Relaxed surfaces of Hf3Ta3Bi2 (R32)

Miller indices refer to the conventional cell with roughly a = 7.8 Å, c = 9.6 Å. A slab's termination, or an adsorbate's site, needn't be the most stable one. Unless it was free, the lattice is the bulk crystal's, which may come from another functional.

A (01-12) slab (6 Bi, 9 Hf and 9 Ta atoms), relaxed in r2SCAN with the first 8 atoms held:
24
Lattice="5.4997 0 0 0 7.6131 0 0 0 25.9682" pbc="T T F"
Bi 1.67 3.807 11.463
Bi 4.521 0 11.597
Hf 1.783 0.955 12.517
Ta 4.422 2.931 12.6
Ta 3.211 5.557 13.511
Hf 0.461 5.703 13.511
Ta 1.999 2.931 14.422
Hf 4.639 0.955 14.505
Bi 4.319 3.839 7.604
Bi 1.431 7.575 7.597
Hf 1.599 4.618 8.517
Ta 4.094 6.941 8.733
Hf 0.242 1.87 9.575
Ta 3.019 1.827 9.657
Hf 4.422 4.819 10.521
Ta 1.851 6.604 10.487
Bi 1.891 7.561 15.37
Bi 4.759 3.827 15.462
Ta 4.643 6.57 16.584
Hf 1.938 4.764 16.722
Ta 3.152 2.009 17.098
Hf 0.363 1.625 17.508
Ta 2.64 7.2 18.204
Hf 4.502 4.463 18.404

A (10-14) slab (10 Bi, 15 Hf and 15 Ta atoms), relaxed in r2SCAN:
40
Lattice="7.6131 0 0 0 9.3919 0 0 0 25.4467" pbc="T T F"
Hf 2.613 4.703 7.803
Bi 0.068 8.285 7.949
Ta 4.898 0.144 7.995
Bi 7.452 3.5 7.997
Hf 5.532 5.81 8.125
Ta 2.29 1.044 8.282
Hf 3.052 7.635 8.749
Ta 4.471 2.866 8.896
Hf 6.65 1.295 9.893
Ta 0.967 6.121 9.949
Hf 1.896 2.88 10.34
Ta 5.737 7.579 10.294
Bi 3.789 5.268 10.5
Bi 3.844 0.522 10.692
Hf 6.638 4.467 10.919
Ta 0.989 9.084 10.863
Hf 2.812 7.519 12.126
Ta 4.719 2.963 12.176
Bi 7.594 2.128 12.688
Ta 1.927 4.426 12.723
Hf 5.861 9.122 12.723
Bi 7.594 6.724 12.759
Hf 2.812 1.333 13.321
Ta 4.719 5.889 13.271
Hf 6.638 4.385 14.527
Ta 0.989 9.16 14.583
Bi 3.844 8.33 14.754
Bi 3.789 3.584 14.947
Hf 1.896 5.972 15.107
Ta 5.737 1.273 15.153
Ta 0.967 2.731 15.498
Hf 6.65 7.557 15.554
Ta 4.471 5.986 16.55
Hf 3.052 1.217 16.697
Ta 2.29 7.808 17.165
Hf 5.532 3.042 17.321
Bi 7.452 5.352 17.45
Bi 0.068 0.568 17.498
Ta 4.898 8.708 17.452
Hf 2.613 4.149 17.643

A (11-23) slab (20 Bi, 30 Hf and 30 Ta atoms), relaxed in r2SCAN with the first 30 atoms held:
80
Lattice="10.9995 0 0 -0.2304 12.0877 0 0 0 27.4794" pbc="T T F"
Bi 1.901 3.966 11.704
Bi 7.4 3.966 11.704
Ta 1.999 7.065 11.717
Ta 7.499 7.065 11.717
Ta 3.211 9.844 11.717
Ta 8.71 9.844 11.717
Hf 2.013 0.927 11.765
Hf 7.513 0.927 11.765
Hf 0.461 9.982 11.765
Hf 5.961 9.982 11.765
Ta 4.653 2.767 12.492
Ta 10.152 2.767 12.492
Bi 4.751 7.519 13.079
Bi 10.251 7.519 13.079
Hf 4.869 0.275 13.644
Hf 10.369 0.275 13.644
Ta 2.23 2.169 14.213
Ta 7.729 2.169 14.213
Ta 3.441 4.949 14.213
Ta 8.941 4.949 14.213
Bi 1.901 11.159 14.2
Bi 7.4 11.159 14.2
Hf 0.691 5.087 14.261
Hf 6.191 5.087 14.261
Hf 2.013 8.119 14.261
Hf 7.513 8.119 14.261
Ta 4.653 9.959 14.988
Ta 10.152 9.959 14.988
Bi 4.982 2.623 15.575
Bi 10.481 2.623 15.575
Ta 10.093 0.727 7.934
Bi 4.683 5.142 8.02
Bi 10.16 5.161 8.086
Hf 9.854 10.214 8.823
Hf 4.03 10.176 8.892
Bi 1.499 8.68 9.017
Bi 7.029 8.859 9.019
Hf 6.224 2.665 9.179
Hf 1.996 5.599 9.234
Hf 7.451 5.679 9.23
Ta 1.413 11.841 9.172
Ta 7.581 11.918 9.228
Hf 0.697 2.639 9.288
Ta 8.92 2.675 9.561
Ta 3.435 2.821 9.572
Ta 9.823 7.701 10.131
Ta 4.351 7.751 10.077
Bi 4.796 0.365 10.572
Bi 10.262 0.334 10.782
Hf 4.664 5.178 11.123
Hf 10.166 5.2 11.184
Hf 4.887 7.544 16.196
Hf 10.163 7.451 16.336
Ta 9.115 0.268 16.499
Bi 2.109 6.365 16.534
Hf 6.328 0.247 16.608
Hf 0.887 0.149 16.736
Bi 7.476 6.087 16.679
Ta 2.075 9.318 16.843
Ta 7.539 9.683 16.767
Ta 3.379 11.978 16.818
Hf 2.239 3.206 16.903
Hf 7.733 3.066 17.15
Ta 10.841 4.801 17.419
Ta 4.524 4.882 17.386
Ta 4.992 9.942 17.965
Bi 10.257 10.043 18.265
Hf 5.037 2.284 18.645
Hf 10.335 2.34 18.693
Ta 3.586 7.419 18.826
Ta 8.144 8.014 18.764
Hf 7.853 0.179 18.933
Hf 0.622 7.316 19.015
Ta 2.291 4.908 19.071
Ta 9.055 5.518 19.091
Hf 2.495 10.331 19.243
Bi 2.21 1.315 19.359
Hf 6.213 5.494 19.445
Bi 7.708 2.93 20.286
Bi 5.803 8.4 20.488

A (0001) slab (16 Bi, 24 Hf and 24 Ta atoms), relaxed in r2SCAN:
64
Lattice="7.6131 0 0 0 13.1863 0 0 0 28.2225" pbc="T T F"
Ta 1.529 0.323 7.963
Ta 6.507 1.179 7.973
Ta 7.09 11.631 7.989
Bi 3.732 2.454 8.197
Bi 0.058 8.656 8.397
Hf 0.778 2.743 9.236
Hf 5.873 4.569 9.248
Hf 4.604 9.385 9.246
Hf 4.769 12.541 9.173
Hf 1.08 5.833 9.272
Hf 1.947 11.104 9.258
Bi 3.859 6.615 9.996
Bi 7.586 0.005 10.393
Ta 2.874 0.724 10.716
Ta 5.602 2.239 10.708
Ta 6.631 10.374 10.739
Ta 2.821 3.734 10.905
Ta 6.874 7.092 10.921
Ta 1.879 8.875 10.976
Bi 7.605 4.313 11.698
Bi 3.8 11.084 11.654
Hf 4.797 4.948 12.408
Hf 1.905 6.554 12.375
Hf 4.802 8.324 12.354
Hf 5.619 0.045 12.542
Hf 0.938 11.431 12.525
Hf 0.991 1.657 12.572
Bi 3.799 2.247 13.348
Bi 0.016 8.741 13.42
Ta 6.664 2.788 14.117
Ta 1.807 4.434 14.131
Ta 6.75 5.95 14.133
Ta 2.943 9.434 14.09
Ta 5.613 10.95 14.091
Ta 2.858 12.596 14.106
Bi 3.822 6.643 14.802
Bi 7.605 13.137 14.875
Hf 4.798 0.541 15.651
Hf 1.813 2.153 15.68
Hf 4.745 3.953 15.698
Hf 5.711 8.83 15.848
Hf 0.99 10.436 15.814
Hf 0.996 7.06 15.869
Bi 3.798 11.071 16.525
Bi 7.607 4.3 16.568
Ta 5.686 6.509 17.246
Ta 3.067 8.292 17.301
Ta 6.628 11.65 17.318
Ta 6.681 1.474 17.507
Ta 2.824 5.01 17.483
Ta 1.795 13.145 17.515
Bi 3.78 2.192 17.83
Bi 0.052 8.769 18.226
Hf 0.962 2.843 19.05
Hf 5.753 4.28 18.964
Hf 0.798 5.999 18.977
Hf 4.887 9.551 18.95
Hf 2.066 10.815 18.975
Hf 4.584 12.641 18.987
Bi 3.865 6.728 19.825
Bi 7.538 12.93 20.026
Ta 2.701 1.018 20.249
Ta 3.283 3.753 20.233
Ta 5.336 1.875 20.26
